Relaxed structures: ZrNBr on PtTeS

In the stack, the two sheets are strained by up to about 3% to share a cell.

The stack (Br14N14Pt7S7Te7Zr14), relaxed in r2SCAN+rVV10:
63
Lattice="9.7899 0 0 -4.895 8.4783 0 0 0 26.6041" pbc="T T F"
Te 2.096 0.405 6.967
Te 8.39 1.611 6.965
Te 4.897 2.827 6.963
Te 1.399 4.037 6.964
Te -2.098 5.249 6.965
Te 4.198 6.46 6.967
Te 0.696 7.672 6.964
Pt 6.292 1.211 8.449
Pt 2.799 2.423 8.448
Pt -0.699 3.631 8.446
Pt 5.596 4.845 8.45
Pt 2.098 6.058 8.446
Pt -1.401 7.268 8.449
Pt 0 0 8.453
S 4.196 0.809 9.687
S 0.706 2.018 9.679
S 6.993 3.225 9.684
S 3.499 4.446 9.679
S -0.004 5.65 9.668
S -3.497 6.862 9.688
S 2.793 8.078 9.685
Br 5.909 0.977 13.078
Br -0.4 2.191 13.09
Br 3.102 3.389 13.089
Br 6.6 4.62 13.082
Br 0.317 5.825 13.107
Br 3.812 7.028 13.081
Br -2.486 8.247 13.079
Zr 8.002 0.575 15.042
Zr 1.709 1.783 15.043
Zr 5.204 2.996 15.043
Zr -1.089 4.208 15.045
Zr 2.408 5.418 15.045
Zr 5.905 6.63 15.041
Zr -0.388 7.842 15.044
N 0.31 0.169 15.467
N 3.808 1.38 15.469
N 7.3 2.593 15.469
N 1.009 3.801 15.47
N 4.506 5.014 15.469
N -1.789 6.228 15.469
N 1.711 7.439 15.47
N 8.002 0.575 17.183
N 1.709 1.783 17.183
N 5.204 2.996 17.183
N -1.089 4.208 17.183
N 2.408 5.419 17.183
N 5.904 6.629 17.183
N -0.389 7.84 17.184
Zr 0.31 0.169 17.604
Zr 3.806 1.381 17.604
Zr 7.303 2.592 17.604
Zr 1.009 3.803 17.603
Zr 4.507 5.015 17.605
Zr -1.789 6.226 17.604
Zr 1.708 7.437 17.605
Br 5.904 0.977 19.568
Br -0.387 2.189 19.568
Br 3.107 3.4 19.568
Br 6.604 4.611 19.568
Br 0.309 5.821 19.568
Br 3.806 7.034 19.568
Br -2.487 8.244 19.569
